Relaxed structures from a DFT study of Cl substituting for W at the (103)[010] symmetric tilt grain boundary in C11b WSi2

They can include metastable forms and reference structures, such as a clean host or a free molecule. Learned potentials proposed many of the starting structures, and made any amorphous part.

A periodic cell (ClSi140W69), relaxed in r2SCAN with the first 15 atoms held:
210
Lattice="8.029 -6.1993 0 8.029 6.1993 0 0 0 28.3494" pbc="T T T"
Si 8.029 -5.702 0
W 6.423 -3.681 0
W 9.635 -3.681 0
Si 4.817 -1.635 0
Si 8.029 -1.635 0
Si 11.241 -1.635 0
Si 3.212 0.497 0
Si 6.423 0.497 0
Si 9.635 0.497 0
Si 12.846 0.497 0
W 4.817 2.518 0
W 8.029 2.518 0
W 11.241 2.518 0
Si 6.423 4.564 0
Si 9.635 4.564 0
Si 8.029 -4.102 2.026
Si 3.212 -2.02 2.022
Si 6.424 -2.02 2.021
Si 9.635 -2.02 2.022
Si 12.846 -2.02 2.022
W 1.605 0.037 2.038
W 4.817 0.036 2.036
W 8.029 0.036 2.037
W 11.241 0.036 2.036
W 14.453 0.037 2.038
Si 3.211 2.097 2.025
Si 6.423 2.097 2.025
Si 9.635 2.097 2.025
Si 12.847 2.098 2.025
Si 8.029 4.18 2.022
W 4.819 -2.443 4.042
W 8.029 -2.443 4.046
W 11.239 -2.443 4.042
Si 3.212 -0.389 4.043
Si 6.423 -0.39 4.04
Si 9.635 -0.389 4.041
Si 12.846 -0.389 4.042
W 6.423 3.755 4.043
W 9.636 3.755 4.043
Si 8.029 5.812 4.044
Si 6.423 -4.504 4.058
Si 9.635 -4.504 4.058
Si 4.816 1.695 4.054
Si 8.029 1.695 4.053
Si 11.242 1.695 4.054
W 8.029 -4.929 6.069
Si 6.426 -2.871 6.058
Si 9.632 -2.871 6.058
Si 1.606 -0.795 6.075
Si 4.82 -0.793 6.076
Si 8.029 -0.791 6.074
Si 11.238 -0.793 6.076
Si 14.452 -0.795 6.074
W 3.208 1.267 6.065
W 6.419 1.263 6.055
W 9.639 1.263 6.055
W 12.85 1.267 6.065
Si 4.812 3.325 6.051
Si 8.029 3.323 6.052
Si 11.245 3.325 6.051
Si 4.829 -3.281 8.089
Si 8.028 -3.277 8.114
Si 11.229 -3.281 8.09
W 3.215 -1.223 8.073
W 6.43 -1.22 8.098
W 9.628 -1.22 8.098
W 12.843 -1.223 8.073
Si 1.602 0.833 8.08
Si 4.828 0.827 8.087
Si 8.029 0.846 8.07
Si 11.229 0.827 8.087
Si 14.455 0.834 8.08
Si 6.408 2.912 8.077
Si 9.649 2.912 8.077
W 8.029 4.972 8.078
W 8.028 2.52 10.038
Si 8.028 -5.783 10.12
W 6.433 -3.714 10.118
W 9.624 -3.714 10.119
Si 4.815 -1.658 10.1
Si 11.241 -1.658 10.1
Si 8.028 -1.635 10.138
Si 3.208 0.427 10.1
Si 12.849 0.427 10.1
W 4.789 2.491 10.079
W 11.269 2.491 10.079
Si 6.415 4.543 10.089
Si 9.641 4.544 10.089
Si 6.451 0.423 10.156
Si 9.606 0.423 10.156
Si 6.334 2.109 12.033
Si 9.723 2.109 12.033
Si 3.227 -2.071 12.129
Si 12.83 -2.071 12.129
W 1.612 -0.027 12.116
W 4.769 -0.02 12.123
W 11.287 -0.02 12.123
W 14.445 -0.028 12.116
Si 3.184 2.058 12.136
Si 12.872 2.058 12.136
Si 8.028 4.086 12.123
Si 8.028 -4.161 12.151
Si 6.454 -2.029 12.166
Si 9.603 -2.029 12.167
Cl 8.029 0.646 12.716
Si 6.416 -4.578 14.167
Si 9.641 -4.578 14.168
W 8.029 -2.553 14.196
W 4.794 -2.536 14.186
W 11.264 -2.536 14.186
Si 3.218 -0.485 14.18
Si 6.345 -0.536 14.236
Si 9.713 -0.535 14.235
Si 12.839 -0.485 14.18
Si 4.862 1.601 14.16
Si 11.196 1.601 14.16
W 6.416 3.688 14.17
W 9.641 3.688 14.17
Si 8.029 5.704 14.158
Si 8.029 1.81 14.509
Si 8.029 -4.188 16.198
Si 3.216 -2.095 16.211
Si 6.422 -2.111 16.217
Si 9.636 -2.111 16.217
Si 12.842 -2.095 16.212
W 1.611 -0.041 16.216
W 8.03 -0.024 16.227
W 14.448 -0.041 16.217
Si 3.214 2.013 16.207
Si 12.843 2.012 16.207
Si 8.029 4.121 16.225
W 4.817 -0.042 16.265
W 11.242 -0.042 16.265
Si 6.35 2.022 16.27
Si 9.707 2.022 16.27
Si 8.029 -5.803 18.232
W 6.424 -3.75 18.239
W 9.635 -3.75 18.239
Si 3.203 0.392 18.242
Si 12.854 0.393 18.242
Si 4.815 -1.693 18.258
Si 8.029 -1.693 18.256
Si 11.242 -1.693 18.258
Si 6.424 0.384 18.251
Si 9.634 0.384 18.251
W 4.813 2.451 18.252
W 8.029 2.451 18.25
W 11.245 2.451 18.252
Si 6.42 4.511 18.255
Si 9.638 4.511 18.255
Si 4.824 -3.313 20.259
Si 8.029 -3.315 20.253
Si 11.235 -3.313 20.259
W 3.21 -1.253 20.268
W 6.424 -1.253 20.268
W 9.634 -1.253 20.268
W 12.849 -1.253 20.268
Si 1.604 0.806 20.273
Si 4.816 0.804 20.276
Si 8.029 0.808 20.278
Si 11.242 0.805 20.276
Si 14.453 0.806 20.273
Si 6.424 2.886 20.257
Si 9.634 2.886 20.257
W 8.029 4.949 20.263
W 8.029 -4.957 22.282
Si 6.424 -2.896 22.297
Si 9.633 -2.896 22.297
Si 1.605 -0.816 22.276
Si 4.817 -0.816 22.277
Si 8.029 -0.816 22.277
Si 11.241 -0.816 22.277
Si 14.453 -0.816 22.276
W 3.21 1.243 22.284
W 6.423 1.243 22.284
W 9.635 1.243 22.284
W 12.847 1.242 22.284
Si 4.817 3.303 22.296
Si 8.029 3.304 22.295
Si 11.241 3.303 22.296
Si 6.424 -4.519 24.295
Si 9.634 -4.519 24.295
W 4.818 -2.46 24.304
W 8.029 -2.46 24.305
W 11.24 -2.46 24.305
Si 3.211 -0.404 24.308
Si 6.423 -0.404 24.309
Si 9.635 -0.404 24.309
Si 12.846 -0.404 24.308
Si 4.817 1.68 24.294
Si 8.029 1.68 24.294
Si 11.241 1.68 24.295
W 6.423 3.74 24.304
W 9.635 3.74 24.304
Si 8.029 5.795 24.308
Si 8.029 -4.111 26.325
Si 3.212 -2.028 26.328
Si 6.423 -2.028 26.328
Si 9.635 -2.028 26.328
Si 12.846 -2.028 26.328
W 1.605 0.027 26.311
W 4.816 0.027 26.311
W 8.028 0.027 26.312
W 11.24 0.027 26.311
W 14.451 0.027 26.311
Si 3.211 2.089 26.325
Si 6.423 2.089 26.325
Si 9.635 2.089 26.325
Si 12.846 2.089 26.325
Si 8.029 4.171 26.328

A periodic cell (ClSi140W69), relaxed in r2SCAN with the first 15 atoms held:
210
Lattice="8.029 -6.1993 0 8.029 6.1993 0 0 0 28.3494" pbc="T T T"
Si 8.029 -5.702 0
W 6.423 -3.681 0
W 9.635 -3.681 0
Si 4.817 -1.635 0
Si 8.029 -1.635 0
Si 11.241 -1.635 0
Si 3.212 0.497 0
Si 6.423 0.497 0
Si 9.635 0.497 0
Si 12.846 0.497 0
W 4.817 2.518 0
W 8.029 2.518 0
W 11.241 2.518 0
Si 6.423 4.564 0
Si 9.635 4.564 0
Si 8.029 -4.106 2.023
Si 3.211 -2.024 2.019
Si 6.423 -2.024 2.02
Si 9.635 -2.024 2.02
Si 12.847 -2.024 2.019
W 1.605 0.031 2.035
W 4.817 0.032 2.036
W 8.028 0.032 2.036
W 11.239 0.032 2.035
W 14.451 0.032 2.035
Si 3.212 2.093 2.023
Si 6.423 2.093 2.023
Si 9.634 2.093 2.023
Si 12.846 2.093 2.023
Si 8.029 4.176 2.019
Si 6.422 -4.511 4.049
Si 9.635 -4.511 4.049
W 4.816 -2.451 4.039
W 8.029 -2.452 4.04
W 11.241 -2.451 4.039
Si 3.212 -0.396 4.037
Si 6.423 -0.395 4.038
Si 9.634 -0.395 4.038
Si 12.846 -0.396 4.037
W 6.424 3.748 4.04
W 9.633 3.748 4.04
Si 8.029 5.803 4.037
Si 4.819 1.688 4.05
Si 8.029 1.688 4.051
Si 11.239 1.688 4.05
Si 6.42 -2.884 6.044
Si 9.637 -2.884 6.044
Si 4.82 3.316 6.047
Si 8.029 3.316 6.05
Si 11.237 3.316 6.047
W 8.028 -4.946 6.056
Si 1.607 -0.804 6.067
Si 4.816 -0.804 6.067
Si 8.029 -0.803 6.067
Si 11.241 -0.804 6.067
Si 14.45 -0.804 6.067
W 3.214 1.256 6.054
W 6.425 1.256 6.061
W 9.632 1.256 6.061
W 12.842 1.256 6.054
Si 4.808 -3.295 8.076
Si 8.028 -3.292 8.064
Si 11.249 -3.294 8.076
W 3.21 -1.236 8.076
W 6.421 -1.235 8.069
W 9.636 -1.234 8.069
W 12.847 -1.236 8.076
Si 1.612 0.821 8.061
Si 4.817 0.823 8.068
Si 8.028 0.821 8.074
Si 11.24 0.822 8.068
Si 14.445 0.821 8.061
Si 6.425 2.899 8.093
Si 9.632 2.899 8.093
W 8.029 4.962 8.079
Si 8.028 -5.795 10.079
W 6.407 -3.73 10.058
W 9.65 -3.73 10.059
Si 4.823 -1.673 10.096
Si 8.028 -1.666 10.073
Si 11.233 -1.673 10.096
Si 3.228 0.406 10.103
Si 6.417 0.411 10.104
Si 9.64 0.411 10.104
Si 12.829 0.406 10.103
W 4.824 2.474 10.095
W 8.028 2.464 10.119
W 11.233 2.473 10.095
Si 6.422 4.525 10.092
Si 9.634 4.525 10.091
Si 8.028 -4.153 11.941
Si 3.215 -2.065 12.123
Si 6.427 -2.072 12.125
Si 9.629 -2.072 12.125
Si 12.841 -2.065 12.123
W 1.609 0.003 12.109
W 4.821 -0.014 12.11
W 8.028 -0.016 12.102
W 11.235 -0.014 12.111
W 14.448 0.003 12.109
Si 6.409 2.04 12.144
Si 9.647 2.04 12.144
Si 3.218 2.059 12.097
Si 12.838 2.058 12.098
Si 8.028 4.13 12.146
Si 6.203 -4.748 14.168
Si 9.856 -4.749 14.168
W 4.824 -2.509 14.171
W 11.234 -2.508 14.171
Si 6.621 -0.647 14.167
Si 9.437 -0.646 14.165
Si 3.277 -0.517 14.175
Si 12.781 -0.517 14.175
Si 4.815 1.615 14.172
Si 11.242 1.615 14.173
Si 8.029 1.656 14.169
W 6.409 3.707 14.178
W 9.649 3.707 14.178
Si 8.029 5.745 14.184
Cl 8.03 -3.446 14.423
Si 3.219 -2.081 16.224
Si 12.84 -2.081 16.224
W 8.031 -0.015 16.235
Si 6.404 2.034 16.198
Si 9.655 2.034 16.198
Si 3.199 2.055 16.226
Si 12.86 2.055 16.226
Si 8.029 4.112 16.207
Si 6.34 -1.987 16.267
Si 9.719 -1.987 16.267
W 1.627 -0.033 16.258
W 4.796 -0.002 16.254
W 11.265 -0.002 16.255
W 14.433 -0.033 16.258
Si 8.029 -4.319 16.471
Si 3.227 0.405 18.25
Si 6.412 0.414 18.247
Si 9.647 0.414 18.248
Si 12.833 0.405 18.25
W 8.03 2.447 18.229
Si 8.03 -5.854 18.307
W 6.422 -3.72 18.256
W 9.638 -3.72 18.256
Si 4.805 -1.665 18.27
Si 8.03 -1.663 18.265
Si 11.254 -1.665 18.271
W 4.817 2.47 18.255
W 11.242 2.47 18.255
Si 6.418 4.507 18.262
Si 9.64 4.508 18.262
Si 4.808 -3.294 20.272
Si 8.03 -3.291 20.274
Si 11.252 -3.294 20.272
W 3.208 -1.236 20.279
W 6.422 -1.239 20.277
W 9.638 -1.238 20.277
W 12.852 -1.236 20.279
Si 1.613 0.822 20.29
Si 4.817 0.821 20.285
Si 8.03 0.816 20.277
Si 11.243 0.821 20.285
Si 14.447 0.822 20.29
Si 6.425 2.893 20.258
Si 9.635 2.893 20.258
W 8.03 4.954 20.278
W 8.03 -4.946 22.289
Si 6.422 -2.885 22.304
Si 9.637 -2.884 22.304
Si 1.607 -0.807 22.287
Si 4.818 -0.805 22.284
Si 8.029 -0.805 22.283
Si 11.241 -0.806 22.284
Si 14.452 -0.807 22.287
W 3.212 1.255 22.291
W 6.425 1.253 22.288
W 9.634 1.253 22.288
W 12.847 1.255 22.292
Si 4.821 3.315 22.304
Si 8.03 3.311 22.305
Si 11.238 3.315 22.304
Si 6.424 -4.511 24.301
Si 9.636 -4.511 24.301
W 4.817 -2.452 24.309
W 8.03 -2.453 24.308
W 11.242 -2.452 24.309
Si 3.213 -0.396 24.314
Si 6.424 -0.396 24.312
Si 9.635 -0.396 24.312
Si 12.847 -0.396 24.314
Si 4.819 1.688 24.3
Si 8.03 1.687 24.3
Si 11.24 1.688 24.3
W 6.424 3.748 24.309
W 9.635 3.748 24.309
Si 8.03 5.803 24.314
Si 8.03 -4.106 26.328
Si 3.212 -2.024 26.331
Si 6.424 -2.024 26.331
Si 9.636 -2.024 26.331
Si 12.847 -2.024 26.331
W 1.606 0.032 26.313
W 4.818 0.032 26.313
W 8.03 0.031 26.312
W 11.241 0.032 26.313
W 14.452 0.031 26.313
Si 3.212 2.093 26.327
Si 6.424 2.093 26.327
Si 9.635 2.093 26.327
Si 12.847 2.093 26.327
Si 8.03 4.175 26.332

A periodic cell (ClSi140W69), relaxed in r2SCAN with the first 15 atoms held:
210
Lattice="8.029 -6.1993 0 8.029 6.1993 0 0 0 28.3494" pbc="T T T"
Si 8.029 -5.702 0
W 6.423 -3.681 0
W 9.635 -3.681 0
Si 4.817 -1.635 0
Si 8.029 -1.635 0
Si 11.241 -1.635 0
Si 3.212 0.497 0
Si 6.423 0.497 0
Si 9.635 0.497 0
Si 12.846 0.497 0
W 4.817 2.518 0
W 8.029 2.518 0
W 11.241 2.518 0
Si 6.423 4.564 0
Si 9.635 4.564 0
Si 8.029 -4.102 2.025
Si 3.211 -2.019 2.023
Si 6.423 -2.017 2.022
Si 9.635 -2.017 2.022
Si 12.847 -2.019 2.023
W 1.605 0.036 2.043
W 4.816 0.037 2.045
W 8.029 0.036 2.045
W 11.241 0.037 2.045
W 14.452 0.036 2.043
Si 3.212 2.097 2.025
Si 6.423 2.097 2.026
Si 9.635 2.097 2.026
Si 12.846 2.097 2.025
Si 8.029 4.179 2.023
W 4.818 -2.442 4.05
W 11.24 -2.443 4.05
Si 3.209 -0.388 4.044
Si 6.423 -0.387 4.046
Si 9.635 -0.387 4.046
Si 12.849 -0.388 4.044
Si 8.029 5.805 4.042
Si 6.424 -4.505 4.055
Si 9.634 -4.505 4.055
W 8.029 -2.444 4.052
Si 4.818 1.695 4.062
Si 8.029 1.696 4.062
Si 11.24 1.695 4.062
W 6.423 3.754 4.052
W 9.635 3.754 4.052
Si 6.416 -2.87 6.05
Si 9.641 -2.87 6.05
W 8.029 -4.942 6.067
Si 1.608 -0.802 6.083
Si 4.811 -0.789 6.075
Si 8.029 -0.784 6.078
Si 11.247 -0.789 6.075
Si 14.45 -0.802 6.083
W 3.203 1.268 6.071
W 6.419 1.264 6.077
W 9.638 1.264 6.077
W 12.854 1.268 6.071
Si 4.812 3.327 6.058
Si 8.029 3.321 6.062
Si 11.245 3.327 6.058
Si 8.029 -3.362 8.026
Si 4.818 -3.281 8.112
Si 11.24 -3.281 8.112
W 3.221 -1.221 8.092
W 6.418 -1.217 8.096
W 9.639 -1.217 8.096
W 12.837 -1.221 8.093
Si 1.612 0.817 8.088
Si 4.798 0.847 8.075
Si 8.028 0.843 8.115
Si 11.259 0.847 8.075
Si 14.445 0.817 8.088
Si 6.411 2.921 8.1
Si 9.646 2.921 8.1
W 8.028 4.963 8.099
Si 8.029 -1.872 9.858
Si 8.028 -5.791 10.132
W 6.423 -3.734 10.131
W 9.634 -3.734 10.131
Si 4.853 -1.635 10.138
Si 11.204 -1.635 10.138
Si 3.212 0.419 10.123
Si 12.844 0.419 10.123
Si 6.317 0.54 10.099
Si 9.74 0.539 10.099
W 4.778 2.509 10.113
W 8.028 2.526 10.093
W 11.279 2.509 10.113
Si 6.406 4.543 10.114
Si 9.651 4.543 10.114
Cl 8.029 -0.593 11.51
W 1.621 -0.009 12.127
W 14.435 -0.009 12.127
Si 8.028 4.146 12.138
Si 8.028 -4.141 12.167
Si 3.18 -2.1 12.162
Si 12.877 -2.1 12.162
W 4.785 -0.007 12.169
W 11.272 -0.007 12.17
Si 3.233 2.032 12.171
Si 6.512 1.984 12.164
Si 9.544 1.984 12.165
Si 12.823 2.032 12.171
Si 6.318 -2.16 12.268
Si 9.738 -2.16 12.268
Si 8.028 1.675 14.121
Si 6.419 -4.59 14.192
Si 9.638 -4.59 14.192
W 8.028 -2.586 14.23
W 4.774 -2.537 14.214
W 11.283 -2.537 14.214
Si 3.198 -0.491 14.201
Si 6.371 -0.524 14.18
Si 9.686 -0.524 14.18
Si 12.859 -0.491 14.201
Si 4.822 1.635 14.196
Si 11.235 1.635 14.196
W 6.433 3.705 14.18
W 9.624 3.704 14.18
Si 8.028 5.727 14.181
W 8.029 -0.019 16.099
Si 8.028 -4.184 16.213
Si 3.194 -2.092 16.23
Si 6.411 -2.108 16.215
Si 9.646 -2.108 16.215
Si 12.863 -2.092 16.23
W 1.611 -0.035 16.233
W 4.826 -0.043 16.246
W 11.232 -0.043 16.246
W 14.447 -0.034 16.234
Si 3.221 2.014 16.223
Si 6.428 2.029 16.196
Si 9.629 2.028 16.196
Si 12.836 2.014 16.223
Si 8.029 4.111 16.212
Si 8.029 -5.801 18.24
W 6.423 -3.746 18.242
W 9.635 -3.746 18.242
Si 8.029 -1.685 18.235
Si 3.211 0.394 18.24
Si 6.424 0.395 18.221
Si 9.633 0.395 18.221
Si 12.847 0.394 18.241
W 4.823 2.449 18.237
W 8.029 2.444 18.226
W 11.235 2.449 18.237
Si 4.815 -1.691 18.251
Si 11.242 -1.691 18.251
Si 6.424 4.512 18.253
Si 9.633 4.512 18.253
Si 4.816 -3.314 20.248
Si 8.029 -3.312 20.248
Si 11.242 -3.314 20.248
Si 6.426 2.886 20.247
Si 9.632 2.886 20.247
W 3.212 -1.252 20.262
W 12.846 -1.252 20.262
W 6.429 -1.25 20.251
W 9.629 -1.25 20.251
Si 1.607 0.808 20.27
Si 4.821 0.805 20.265
Si 8.029 0.808 20.262
Si 11.237 0.806 20.265
Si 14.451 0.808 20.27
W 8.029 4.946 20.26
W 8.029 -4.955 22.277
Si 6.423 -2.894 22.288
Si 9.634 -2.894 22.288
Si 1.606 -0.816 22.271
Si 4.818 -0.815 22.269
Si 8.029 -0.815 22.268
Si 11.24 -0.815 22.269
Si 14.452 -0.816 22.271
W 3.212 1.244 22.278
W 6.424 1.243 22.276
W 9.633 1.243 22.276
W 12.845 1.244 22.277
Si 4.817 3.305 22.29
Si 8.029 3.304 22.29
Si 11.241 3.305 22.29
Si 6.423 -4.519 24.289
Si 9.636 -4.519 24.289
W 4.818 -2.459 24.299
W 8.029 -2.459 24.299
W 11.24 -2.459 24.299
Si 3.212 -0.403 24.303
Si 6.423 -0.403 24.302
Si 9.634 -0.403 24.302
Si 12.846 -0.403 24.303
Si 4.818 1.681 24.289
Si 8.029 1.681 24.289
Si 11.24 1.681 24.289
W 6.423 3.74 24.3
W 9.635 3.74 24.3
Si 8.029 5.797 24.304
Si 8.029 -4.111 26.321
Si 3.212 -2.028 26.324
Si 6.424 -2.028 26.324
Si 9.635 -2.028 26.324
Si 12.846 -2.028 26.324
W 1.605 0.027 26.308
W 4.817 0.027 26.308
W 8.028 0.027 26.307
W 11.24 0.027 26.308
W 14.451 0.027 26.308
Si 3.212 2.088 26.321
Si 6.423 2.088 26.321
Si 9.635 2.088 26.321
Si 12.846 2.088 26.321
Si 8.029 4.172 26.324

A slab (ClSi140W69), relaxed in r2SCAN with the first 15 atoms held:
210
Lattice="8.029 -6.1993 0 8.029 6.1993 0 0 0 39.41" pbc="T T F"
Si 8.028 -5.709 20.717
W 6.422 -3.69 20.716
W 9.634 -3.69 20.716
Si 4.816 -1.646 20.717
Si 8.028 -1.646 20.717
Si 11.24 -1.646 20.717
Si 3.211 0.49 20.717
Si 6.422 0.49 20.717
Si 9.634 0.49 20.717
Si 12.845 0.49 20.717
W 4.816 2.509 20.716
W 8.028 2.509 20.716
W 11.24 2.509 20.716
Si 6.422 4.553 20.717
Si 9.634 4.553 20.717
Si 3.214 -0.507 6.494
Si 6.425 -0.507 6.494
Si 9.637 -0.507 6.494
Si 12.849 -0.507 6.494
Si 8.031 5.692 6.494
Si 6.417 -4.493 6.585
Si 9.629 -4.493 6.585
Si 4.812 1.706 6.585
Si 8.023 1.706 6.585
Si 11.235 1.706 6.585
W 4.818 -2.531 6.667
W 8.03 -2.531 6.667
W 11.242 -2.531 6.667
W 6.424 3.668 6.667
W 9.636 3.668 6.667
W 1.604 -0.009 8.549
W 4.816 -0.009 8.549
W 8.027 -0.009 8.549
W 11.239 -0.009 8.549
W 14.45 -0.009 8.549
Si 8.028 -4.151 8.563
Si 3.211 -2.096 8.56
Si 6.423 -2.096 8.56
Si 9.634 -2.096 8.56
Si 12.846 -2.096 8.56
Si 3.211 2.048 8.563
Si 6.422 2.048 8.563
Si 9.634 2.048 8.563
Si 12.845 2.048 8.563
Si 8.028 4.103 8.56
Si 8.028 -5.788 10.57
W 6.422 -3.729 10.617
W 9.633 -3.729 10.617
Si 4.816 -1.665 10.595
Si 8.028 -1.665 10.595
Si 11.239 -1.665 10.595
Si 3.21 0.411 10.57
Si 6.422 0.411 10.57
Si 9.633 0.411 10.57
Si 12.845 0.411 10.57
W 4.816 2.47 10.617
W 8.027 2.47 10.617
W 11.239 2.47 10.617
Si 6.422 4.534 10.595
Si 9.633 4.534 10.595
Si 4.816 -3.306 12.606
Si 8.028 -3.306 12.606
Si 11.239 -3.306 12.606
W 3.21 -1.243 12.619
W 6.422 -1.243 12.619
W 9.633 -1.243 12.619
W 12.845 -1.243 12.619
Si 1.604 0.816 12.619
Si 4.816 0.816 12.619
Si 8.027 0.816 12.619
Si 11.239 0.816 12.619
Si 14.451 0.816 12.619
Si 6.422 2.893 12.606
Si 9.633 2.893 12.606
W 8.027 4.956 12.619
W 8.027 -4.952 14.645
Si 6.422 -2.892 14.649
Si 9.633 -2.892 14.649
Si 1.604 -0.812 14.627
Si 4.816 -0.812 14.627
Si 8.027 -0.812 14.627
Si 11.239 -0.811 14.627
Si 14.45 -0.812 14.627
W 3.21 1.247 14.644
W 6.421 1.247 14.645
W 9.633 1.247 14.645
W 12.845 1.247 14.644
Si 4.816 3.308 14.649
Si 8.027 3.308 14.649
Si 11.239 3.308 14.649
Si 6.422 -4.521 16.651
Si 9.633 -4.521 16.651
W 4.816 -2.46 16.666
W 8.027 -2.46 16.666
W 11.239 -2.46 16.666
Si 3.21 -0.406 16.667
Si 6.421 -0.406 16.667
Si 9.633 -0.406 16.667
Si 12.845 -0.405 16.667
Si 4.815 1.678 16.651
Si 8.027 1.678 16.651
Si 11.239 1.678 16.651
W 6.421 3.739 16.666
W 9.633 3.739 16.666
Si 8.027 5.794 16.667
Si 8.027 -4.114 18.688
Si 3.21 -2.034 18.69
Si 6.421 -2.034 18.69
Si 9.633 -2.034 18.69
Si 12.844 -2.034 18.69
W 1.603 0.023 18.678
W 4.814 0.024 18.677
W 8.026 0.023 18.679
W 11.238 0.023 18.677
W 14.449 0.023 18.678
Si 3.21 2.085 18.688
Si 6.421 2.085 18.688
Si 9.633 2.085 18.688
Si 12.845 2.085 18.688
Si 8.027 4.166 18.69
Si 8.029 -4.115 22.748
Si 3.212 -2.035 22.745
Si 6.424 -2.034 22.745
Si 9.634 -2.034 22.746
Si 12.846 -2.035 22.746
Si 3.212 2.084 22.748
Si 6.424 2.084 22.747
Si 9.635 2.083 22.747
Si 12.846 2.084 22.748
Si 8.029 4.164 22.744
W 1.606 0.023 22.753
W 4.819 0.023 22.752
W 8.03 0.022 22.756
W 11.241 0.023 22.753
W 14.452 0.023 22.754
Si 6.419 -4.52 24.784
Si 9.636 -4.518 24.783
W 4.818 -2.459 24.764
W 8.029 -2.458 24.768
W 11.24 -2.459 24.764
Si 3.214 -0.405 24.766
Si 6.425 -0.405 24.769
Si 9.635 -0.405 24.77
Si 12.845 -0.405 24.769
Si 4.822 1.679 24.784
Si 8.031 1.679 24.785
Si 11.237 1.678 24.786
W 6.425 3.739 24.763
W 9.635 3.738 24.762
Si 8.028 5.796 24.764
W 8.025 -4.945 26.787
Si 6.424 -2.885 26.793
Si 9.631 -2.887 26.791
Si 1.602 -0.814 26.795
Si 4.826 -0.811 26.806
Si 8.032 -0.808 26.811
Si 11.236 -0.808 26.81
Si 14.454 -0.817 26.805
W 6.431 1.246 26.795
W 9.632 1.245 26.797
W 3.215 1.251 26.781
W 12.846 1.25 26.791
Si 4.822 3.307 26.786
Si 8.03 3.306 26.79
Si 11.241 3.303 26.786
Si 4.819 -3.301 28.83
Si 8.019 -3.284 28.846
Si 11.246 -3.287 28.81
W 3.213 -1.237 28.773
W 6.43 -1.231 28.822
W 9.621 -1.231 28.82
W 12.848 -1.233 28.783
Si 1.602 0.829 28.786
Si 4.848 0.819 28.83
Si 11.22 0.813 28.846
Si 14.453 0.83 28.81
Si 9.634 2.886 28.849
W 8.031 4.95 28.792
Si 8.025 0.821 28.856
Si 6.434 2.887 28.853
Si 8.032 -5.779 30.82
W 9.637 -3.721 30.799
Si 4.785 -1.606 30.78
Si 3.193 0.431 30.781
Si 12.841 0.399 30.836
W 4.808 2.477 30.813
W 11.255 2.484 30.823
Si 6.41 4.565 30.826
Si 9.662 4.552 30.821
W 6.441 -3.701 30.863
Si 8.034 -1.671 30.907
Si 11.246 -1.688 30.856
W 8.037 2.484 30.921
Si 6.517 0.375 31.036
Si 9.576 0.386 30.978
W 1.617 -0.008 32.702
W 14.489 0.001 32.714
W 11.272 -0.084 32.764
W 4.737 0.012 32.783
Si 8.053 4.252 32.751
Si 8.115 -4.094 32.914
Si 5.756 -2.274 32.92
Si 9.714 -2.149 32.924
Si 3.071 -2.037 32.884
Si 12.975 -2.01 32.856
Si 3.159 2.007 32.868
Si 9.838 1.991 32.949
Si 6.218 2.092 32.922
Si 12.776 1.865 32.977
Cl 6.166 -1.012 34.701
